Relaxed surfaces of PdPt3Sn4 (P-3m1)

Miller indices refer to the conventional cell with roughly a = 4.1 Å, c = 10.9 Å. A slab's termination, or an adsorbate's site, needn't be the most stable one. Unless it was free, the lattice is the bulk crystal's, which may come from another functional.

A (10-10) slab (3 Pd, 9 Pt and 12 Sn atoms), relaxed in RPBE:
24
Lattice="4.2091 0 0 0 11.1193 0 0 0 24.0005" pbc="T T F"
Sn 0 4.172 7.254
Sn 0 9.668 7.283
Pd 2.105 0.008 8.427
Pt 2.105 5.574 8.426
Pt 2.105 8.332 8.434
Pt 2.105 2.788 8.45
Sn 0 1.406 9.548
Sn 0 6.94 9.567
Sn 2.105 4.177 10.791
Sn 2.105 9.706 10.787
Pd 0 0 12
Pt 0 2.775 11.997
Pt 0 5.56 12
Pt 0 8.344 12.004
Sn 2.105 1.413 13.213
Sn 2.105 6.943 13.209
Sn 0 4.179 14.433
Sn 0 9.713 14.453
Pt 2.105 2.788 15.566
Pt 2.105 5.545 15.575
Pt 2.105 8.332 15.55
Pd 2.105 11.112 15.574
Sn 0 1.451 16.718
Sn 0 6.947 16.746

A (10-10) slab with H added as an adsorbate (1 H, 6 Pd, 18 Pt and 24 Sn atoms), relaxed in RPBE with the first 28 atoms held:
49
Lattice="8.4182 0 0 0 11.1193 0 0 0 24.0005" pbc="T T F"
Sn 0 4.172 6.004
Sn 4.209 4.172 6.004
Sn 0 9.668 6.033
Sn 4.209 9.668 6.033
Pd 2.105 0.008 7.177
Pd 6.314 0.008 7.177
Pt 2.105 2.788 7.2
Pt 6.314 2.788 7.2
Pt 2.105 5.574 7.176
Pt 6.314 5.574 7.176
Pt 2.105 8.332 7.184
Pt 6.314 8.332 7.184
Sn 0 1.406 8.298
Sn 4.209 1.406 8.298
Sn 0 6.94 8.317
Sn 4.209 6.94 8.317
Sn 2.105 4.177 9.541
Sn 6.314 4.177 9.541
Sn 2.105 9.706 9.537
Sn 6.314 9.706 9.537
Pt 0 2.775 10.747
Pt 4.209 2.775 10.747
Pd 0 0 10.75
Pd 4.209 0 10.75
Pt 0 5.56 10.75
Pt 4.209 5.56 10.75
Pt 0 8.344 10.754
Pt 4.209 8.344 10.754
Sn 2.105 1.402 11.968
Sn 6.314 1.416 11.953
Sn 6.314 6.939 11.954
Sn 2.105 6.974 11.975
Sn 0.001 4.177 13.175
Sn 4.209 4.177 13.175
Sn 4.22 9.708 13.195
Sn 8.407 9.708 13.195
Pt 2.105 2.791 14.305
Pt 6.314 2.79 14.302
Pt 6.314 5.534 14.319
Pt 2.105 5.561 14.3
Pt 6.314 8.33 14.303
Pd 6.314 11.11 14.322
Pd 2.105 0.002 14.413
Pt 2.105 8.338 14.459
Sn 4.223 1.476 15.459
Sn 8.404 1.476 15.459
Sn 4.233 6.904 15.495
Sn 8.395 6.904 15.495
H 2.105 9.654 15.535

A (10-10) slab with H added as an adsorbate (1 H, 6 Pd, 18 Pt and 24 Sn atoms), relaxed in RPBE with the first 28 atoms held:
49
Lattice="8.4182 0 0 0 11.1193 0 0 0 24.0005" pbc="T T F"
Sn 0 4.172 6.004
Sn 4.209 4.172 6.004
Sn 0 9.668 6.033
Sn 4.209 9.668 6.033
Pd 2.105 0.008 7.177
Pd 6.314 0.008 7.177
Pt 2.105 2.788 7.2
Pt 6.314 2.788 7.2
Pt 2.105 5.574 7.176
Pt 6.314 5.574 7.176
Pt 2.105 8.332 7.184
Pt 6.314 8.332 7.184
Sn 0 1.406 8.298
Sn 4.209 1.406 8.298
Sn 0 6.94 8.317
Sn 4.209 6.94 8.317
Sn 2.105 4.177 9.541
Sn 6.314 4.177 9.541
Sn 2.105 9.706 9.537
Sn 6.314 9.706 9.537
Pt 0 2.775 10.747
Pt 4.209 2.775 10.747
Pd 0 0 10.75
Pd 4.209 0 10.75
Pt 0 5.56 10.75
Pt 4.209 5.56 10.75
Pt 0 8.344 10.754
Pt 4.209 8.344 10.754
Sn 2.105 1.447 11.986
Sn 6.314 1.419 11.957
Sn 2.105 6.919 11.969
Sn 6.314 6.945 11.951
Sn 0.003 4.181 13.18
Sn 4.207 4.181 13.18
Sn 0.003 9.72 13.194
Sn 4.207 9.72 13.194
Pd 2.105 0 14.308
Pt 6.314 2.794 14.315
Pt 6.314 5.545 14.321
Pt 2.105 8.325 14.277
Pt 6.314 8.343 14.284
Pd 6.314 11.108 14.309
Pt 2.105 2.779 14.446
Pt 2.105 5.56 14.474
Sn 4.238 1.408 15.465
Sn 8.39 1.408 15.465
Sn 4.237 6.993 15.493
Sn 8.39 6.993 15.493
H 2.105 4.167 15.556

A (10-10) slab with H added as an adsorbate (1 H, 6 Pd, 18 Pt and 24 Sn atoms), relaxed in RPBE with the first 28 atoms held:
49
Lattice="8.4182 0 0 0 11.1193 0 0 0 24.0005" pbc="T T F"
Sn 0 4.172 6.004
Sn 4.209 4.172 6.004
Sn 0 9.668 6.033
Sn 4.209 9.668 6.033
Pd 2.105 0.008 7.177
Pd 6.314 0.008 7.177
Pt 2.105 2.788 7.2
Pt 6.314 2.788 7.2
Pt 2.105 5.574 7.176
Pt 6.314 5.574 7.176
Pt 2.105 8.332 7.184
Pt 6.314 8.332 7.184
Sn 0 1.406 8.298
Sn 4.209 1.406 8.298
Sn 0 6.94 8.317
Sn 4.209 6.94 8.317
Sn 2.105 4.177 9.541
Sn 6.314 4.177 9.541
Sn 2.105 9.706 9.537
Sn 6.314 9.706 9.537
Pt 0 2.775 10.747
Pt 4.209 2.775 10.747
Pd 0 0 10.75
Pd 4.209 0 10.75
Pt 0 5.56 10.75
Pt 4.209 5.56 10.75
Pt 0 8.344 10.754
Pt 4.209 8.344 10.754
Sn 2.105 1.415 11.943
Sn 6.314 1.415 11.943
Sn 2.11 6.95 11.951
Sn 6.308 6.95 11.951
Sn 0 4.175 13.181
Sn 4.209 4.196 13.195
Sn 0 9.722 13.204
Sn 4.209 9.688 13.217
Pt 2.1 2.783 14.291
Pt 6.318 2.783 14.291
Pt 2.1 5.542 14.322
Pt 6.318 5.542 14.322
Pt 2.095 8.336 14.303
Pt 6.323 8.336 14.303
Pd 2.106 11.117 14.298
Pd 6.312 11.117 14.298
Sn 4.209 1.448 15.437
Sn 0 6.941 15.419
Sn 0 1.445 15.471
Sn 4.209 6.952 15.471
H 0 6.945 17.176

A (10-10) slab with S added as an adsorbate (6 Pd, 18 Pt, 1 S and 24 Sn atoms), relaxed in RPBE with the first 28 atoms held:
49
Lattice="8.4182 0 0 0 11.1193 0 0 0 24.0005" pbc="T T F"
Sn 0 4.172 6.004
Sn 4.209 4.172 6.004
Sn 0 9.668 6.033
Sn 4.209 9.668 6.033
Pd 2.105 0.008 7.177
Pd 6.314 0.008 7.177
Pt 2.105 2.788 7.2
Pt 6.314 2.788 7.2
Pt 2.105 5.574 7.176
Pt 6.314 5.574 7.176
Pt 2.105 8.332 7.184
Pt 6.314 8.332 7.184
Sn 0 1.406 8.298
Sn 4.209 1.406 8.298
Sn 0 6.94 8.317
Sn 4.209 6.94 8.317
Sn 2.105 4.177 9.541
Sn 6.314 4.177 9.541
Sn 2.105 9.706 9.537
Sn 6.314 9.706 9.537
Pt 0 2.775 10.747
Pt 4.209 2.775 10.747
Pd 0 0 10.75
Pd 4.209 0 10.75
Pt 0 5.56 10.75
Pt 4.209 5.56 10.75
Pt 0 8.344 10.754
Pt 4.209 8.344 10.754
Sn 2.119 6.944 11.942
Sn 6.299 6.944 11.942
Sn 2.117 1.404 12.031
Sn 6.302 1.404 12.031
Sn 0 4.157 13.157
Sn 4.209 4.192 13.172
Sn 0 9.649 13.155
Sn 4.209 9.862 13.272
Pt 2.079 5.567 14.303
Pt 6.339 5.567 14.303
Pt 2.142 8.345 14.269
Pt 6.277 8.345 14.269
Pt 2.147 2.813 14.374
Pt 6.271 2.813 14.374
Pd 1.957 11.116 14.465
Pd 6.462 11.116 14.465
Sn 4.209 1.357 15.418
Sn 4.209 6.929 15.452
Sn 0 7.012 15.483
Sn 0 2.191 15.95
S 0 10.823 16.037

A (10-10) slab with S added as an adsorbate (6 Pd, 18 Pt, 1 S and 24 Sn atoms), relaxed in RPBE with the first 28 atoms held:
49
Lattice="8.4182 0 0 0 11.1193 0 0 0 24.0005" pbc="T T F"
Sn 0 4.172 6.004
Sn 4.209 4.172 6.004
Sn 0 9.668 6.033
Sn 4.209 9.668 6.033
Pd 2.105 0.008 7.177
Pd 6.314 0.008 7.177
Pt 2.105 2.788 7.2
Pt 6.314 2.788 7.2
Pt 2.105 5.574 7.176
Pt 6.314 5.574 7.176
Pt 2.105 8.332 7.184
Pt 6.314 8.332 7.184
Sn 0 1.406 8.298
Sn 4.209 1.406 8.298
Sn 0 6.94 8.317
Sn 4.209 6.94 8.317
Sn 2.105 4.177 9.541
Sn 6.314 4.177 9.541
Sn 2.105 9.706 9.537
Sn 6.314 9.706 9.537
Pt 0 2.775 10.747
Pt 4.209 2.775 10.747
Pd 0 0 10.75
Pd 4.209 0 10.75
Pt 0 5.56 10.75
Pt 4.209 5.56 10.75
Pt 0 8.344 10.754
Pt 4.209 8.344 10.754
Sn 2.117 1.424 11.943
Sn 6.301 1.424 11.943
Sn 2.116 6.976 12.029
Sn 6.303 6.976 12.029
Sn 0 4.203 13.156
Sn 4.209 4.162 13.174
Sn 0 9.781 13.154
Sn 4.209 9.492 13.298
Pt 2.075 2.767 14.297
Pt 6.343 2.767 14.297
Pd 2.167 11.095 14.277
Pd 6.252 11.095 14.277
Pt 2.147 5.524 14.392
Pt 6.272 5.524 14.392
Pt 1.955 8.307 14.457
Pt 6.463 8.307 14.457
Sn 0 1.344 15.414
Sn 4.209 1.46 15.412
Sn 4.209 6.999 15.482
Sn 0 5.939 16.046
S 0 8.462 15.972

A (10-10) slab with S added as an adsorbate (6 Pd, 18 Pt, 1 S and 24 Sn atoms), relaxed in RPBE with the first 28 atoms held:
49
Lattice="8.4182 0 0 0 11.1193 0 0 0 24.0005" pbc="T T F"
Sn 0 4.172 6.004
Sn 4.209 4.172 6.004
Sn 0 9.668 6.033
Sn 4.209 9.668 6.033
Pd 2.105 0.008 7.177
Pd 6.314 0.008 7.177
Pt 2.105 2.788 7.2
Pt 6.314 2.788 7.2
Pt 2.105 5.574 7.176
Pt 6.314 5.574 7.176
Pt 2.105 8.332 7.184
Pt 6.314 8.332 7.184
Sn 0 1.406 8.298
Sn 4.209 1.406 8.298
Sn 0 6.94 8.317
Sn 4.209 6.94 8.317
Sn 2.105 4.177 9.541
Sn 6.314 4.177 9.541
Sn 2.105 9.706 9.537
Sn 6.314 9.706 9.537
Pt 0 2.775 10.747
Pt 4.209 2.775 10.747
Pd 0 0 10.75
Pd 4.209 0 10.75
Pt 0 5.56 10.75
Pt 4.209 5.56 10.75
Pt 0 8.344 10.754
Pt 4.209 8.344 10.754
Sn 6.32 1.4 11.958
Sn 2.106 1.466 11.957
Sn 6.316 6.93 11.95
Sn 2.106 7.03 12.057
Sn 0.035 4.118 13.181
Sn 4.219 4.19 13.171
Sn 8.4 9.592 13.2
Sn 4.281 9.708 13.184
Pd 1.967 0.007 14.188
Pt 6.289 2.747 14.298
Pt 6.379 5.494 14.292
Pt 2.095 5.56 14.338
Pt 6.301 8.275 14.323
Pt 2.18 2.799 14.372
Pd 6.389 11.089 14.353
Pt 2.249 8.365 14.592
Sn 0.006 1.545 15.511
Sn 0.006 6.931 15.507
Sn 4.167 1.227 15.56
Sn 4.279 6.755 15.59
S 2.656 10.035 16.256

A (10-10) slab (6 Pd, 18 Pt and 24 Sn atoms), relaxed in RPBE with the first 28 atoms held:
48
Lattice="8.4182 0 0 0 11.1193 0 0 0 24.0005" pbc="T T F"
Sn 0 4.172 6.004
Sn 4.209 4.172 6.004
Sn 0 9.668 6.033
Sn 4.209 9.668 6.033
Pd 2.105 0.008 7.177
Pd 6.314 0.008 7.177
Pt 2.105 2.788 7.2
Pt 6.314 2.788 7.2
Pt 2.105 5.574 7.176
Pt 6.314 5.574 7.176
Pt 2.105 8.332 7.184
Pt 6.314 8.332 7.184
Sn 0 1.406 8.298
Sn 4.209 1.406 8.298
Sn 0 6.94 8.317
Sn 4.209 6.94 8.317
Sn 2.105 4.177 9.541
Sn 6.314 4.177 9.541
Sn 2.105 9.706 9.537
Sn 6.314 9.706 9.537
Pt 0 2.775 10.747
Pt 4.209 2.775 10.747
Pd 0 0 10.75
Pd 4.209 0 10.75
Pt 0 5.56 10.75
Pt 4.209 5.56 10.75
Pt 0 8.344 10.754
Pt 4.209 8.344 10.754
Sn 2.104 1.416 11.959
Sn 6.314 1.416 11.959
Sn 2.105 6.947 11.956
Sn 6.314 6.947 11.956
Sn 0 4.182 13.181
Sn 4.209 4.179 13.18
Sn 0 9.717 13.202
Sn 4.209 9.721 13.202
Pt 2.102 2.791 14.309
Pt 6.316 2.791 14.309
Pt 2.106 5.546 14.32
Pt 6.312 5.546 14.32
Pt 2.106 8.336 14.295
Pt 6.312 8.336 14.295
Pd 2.101 11.113 14.318
Pd 6.317 11.113 14.318
Sn 4.209 1.446 15.443
Sn 0 1.448 15.453
Sn 0 6.953 15.471
Sn 4.209 6.954 15.477
